Relaxed structures: Au(111) on MgGa2O4(001) (spinel structure)

The metal film is strained to fit the substrate, and the learned potential PET-MAD placed it. DFT then relaxed the substrate's upper half and the film's two nearest planes, with the rest of the film rigid.

The substrate's slab alone (32 Ga, 16 Mg and 64 O atoms), relaxed in r2SCAN+rVV10:
112
Lattice="5.8832 5.8832 0 -11.7663 11.7663 0 0 0 27.502" pbc="T T F"
O 0.004 2.979 5.5
O 0.004 5.614 5.52
O -5.88 8.862 5.5
O -0.006 9.092 5.522
O -5.879 11.498 5.52
O -0.005 11.727 5.5
O -5.889 14.975 5.522
O -5.889 17.61 5.5
O -2.819 3.093 5.712
O 2.822 3.097 5.731
O -3.066 5.73 5.709
O 3.059 5.731 5.735
O -8.702 8.976 5.712
O -3.061 8.98 5.731
O -8.949 11.613 5.709
O -2.824 11.614 5.735
Mg -1.439 1.466 5.757
Mg 1.44 1.476 5.753
Ga -1.409 4.402 5.764
Ga 1.422 4.412 5.784
Mg -7.322 7.349 5.757
Mg -4.443 7.359 5.753
Ga -7.292 10.286 5.764
Ga -4.461 10.296 5.784
Ga -1.426 10.294 5.784
Ga 1.407 10.305 5.764
Ga -7.309 16.177 5.784
Ga -4.476 16.188 5.764
Mg -0.001 7.354 6.497
Mg -5.885 13.237 6.497
O -4.273 4.397 7.688
O -1.611 4.428 7.688
O 1.621 4.428 7.716
O 4.261 4.395 7.716
O -10.156 10.281 7.688
O -7.494 10.312 7.688
O -4.262 10.312 7.716
O -1.622 10.278 7.716
Ga -2.906 5.873 7.773
Ga 2.908 5.879 7.814
O -4.199 7.348 7.779
O -1.558 7.348 7.798
O 1.556 7.36 7.799
O 4.197 7.361 7.781
Ga -2.91 8.829 7.816
Ga 2.905 8.835 7.774
Ga -8.789 11.757 7.773
Ga -2.975 11.763 7.814
O -10.082 13.231 7.779
O -7.441 13.232 7.798
O -4.327 13.243 7.799
O -1.686 13.244 7.781
Ga -8.793 14.712 7.816
Ga -2.978 14.718 7.774
Mg 0 4.412 8.787
Mg -5.883 10.296 8.787
Mg 0 10.296 8.787
Mg -5.883 16.179 8.787
Ga -1.467 1.504 9.755
O -2.935 5.97 9.774
O 2.935 6.099 9.793
Ga -4.417 7.321 9.757
Ga -1.461 7.318 9.798
Ga -7.35 7.388 9.755
Ga 1.46 7.39 9.798
O -2.936 8.61 9.794
O 2.935 8.739 9.774
O -8.819 11.853 9.774
O -2.948 11.982 9.793
Ga -10.3 13.204 9.757
Ga -7.344 13.202 9.798
Ga -4.423 13.273 9.798
O -8.819 14.493 9.794
O -2.948 14.622 9.774
O 0.015 0.151 9.858
O -0.016 2.79 9.859
O -5.868 6.034 9.858
O -0.016 6.023 9.886
O -5.899 8.673 9.859
O 0.015 8.685 9.886
O -5.9 11.906 9.886
O -5.868 14.568 9.886
Mg -2.942 4.412 11.073
Mg -8.825 10.296 11.073
O -1.318 1.354 11.842
O 1.317 1.589 11.843
Ga -0.002 2.989 11.79
Mg 2.936 2.972 11.82
Ga 0.009 5.821 11.811
Mg 2.946 5.853 11.819
O -7.201 7.237 11.842
O -4.566 7.472 11.843
Ga -5.885 8.872 11.79
Mg -2.947 8.855 11.82
Ga -0.009 8.887 11.81
Ga -5.874 11.705 11.811
Mg -2.937 11.736 11.819
Ga 0.001 11.72 11.79
Ga -5.892 14.77 11.81
Ga -5.882 17.603 11.79
O 1.319 7.231 11.864
O -1.319 7.479 11.863
O -4.565 13.114 11.864
O -7.202 13.362 11.863
O -1.205 4.409 12.051
O 1.432 4.408 12.072
O -7.088 10.292 12.051
O -4.452 10.291 12.072
O -1.433 10.301 12.072
O 1.203 10.301 12.051
O -7.316 16.184 12.072
O -4.68 16.184 12.051

The strained film alone (76 Au atoms), relaxed in r2SCAN+rVV10:
76
Lattice="5.8832 5.8832 0 -11.7663 11.7663 0 0 0 27.502" pbc="T T F"
Au 0.404 1.249 14.411
Au -0.835 3.726 14.411
Au 1.952 4.036 14.411
Au -4.86 5.894 14.411
Au -2.073 6.203 14.411
Au 0.713 6.513 14.411
Au 3.5 6.823 14.411
Au -6.099 8.371 14.411
Au -3.312 8.68 14.411
Au -0.525 8.99 14.411
Au 2.262 9.3 14.411
Au -10.124 10.538 14.411
Au -7.337 10.848 14.411
Au -4.551 11.157 14.411
Au -1.764 11.467 14.411
Au -8.576 13.325 14.411
Au -5.789 13.635 14.411
Au -3.002 13.944 14.411
Au -7.028 16.112 14.411
Au -1.103 2.05 16.777
Au 1.684 2.359 16.777
Au -2.342 4.527 16.777
Au 0.445 4.837 16.777
Au 3.232 5.146 16.777
Au -6.367 6.694 16.777
Au -3.58 7.004 16.777
Au -0.793 7.314 16.777
Au 1.993 7.623 16.777
Au -7.605 9.172 16.777
Au -4.819 9.481 16.777
Au -2.032 9.791 16.777
Au 0.755 10.101 16.777
Au -8.844 11.649 16.777
Au -6.057 11.958 16.777
Au -3.271 12.268 16.777
Au -7.296 14.436 16.777
Au -4.509 14.745 16.777
Au -5.748 17.222 16.777
Au -2.549 2.829 19.105
Au 0.238 3.139 19.105
Au 3.024 3.448 19.105
Au -3.788 5.306 19.105
Au -1.001 5.616 19.105
Au 1.786 5.926 19.105
Au 4.573 6.235 19.105
Au -5.026 7.783 19.105
Au -2.24 8.093 19.105
Au 0.547 8.403 19.105
Au -9.052 9.951 19.105
Au -6.265 10.26 19.105
Au -3.478 10.57 19.105
Au -0.691 10.88 19.105
Au -10.29 12.428 19.105
Au -7.503 12.738 19.105
Au -4.717 13.047 19.105
Au -1.93 13.357 19.105
Au -5.955 15.524 19.105
Au 0.134 1.384 21.473
Au -1.104 3.861 21.473
Au 1.683 4.171 21.473
Au 4.469 4.481 21.473
Au -5.129 6.029 21.473
Au -2.343 6.338 21.473
Au 0.444 6.648 21.473
Au 3.231 6.958 21.473
Au -6.368 8.506 21.473
Au -3.581 8.816 21.473
Au -0.795 9.125 21.473
Au 1.992 9.435 21.473
Au -10.393 10.673 21.473
Au -7.607 10.983 21.473
Au -4.82 11.293 21.473
Au -2.033 11.602 21.473
Au -8.845 13.46 21.473
Au -6.058 13.77 21.473
Au -3.272 14.079 21.473
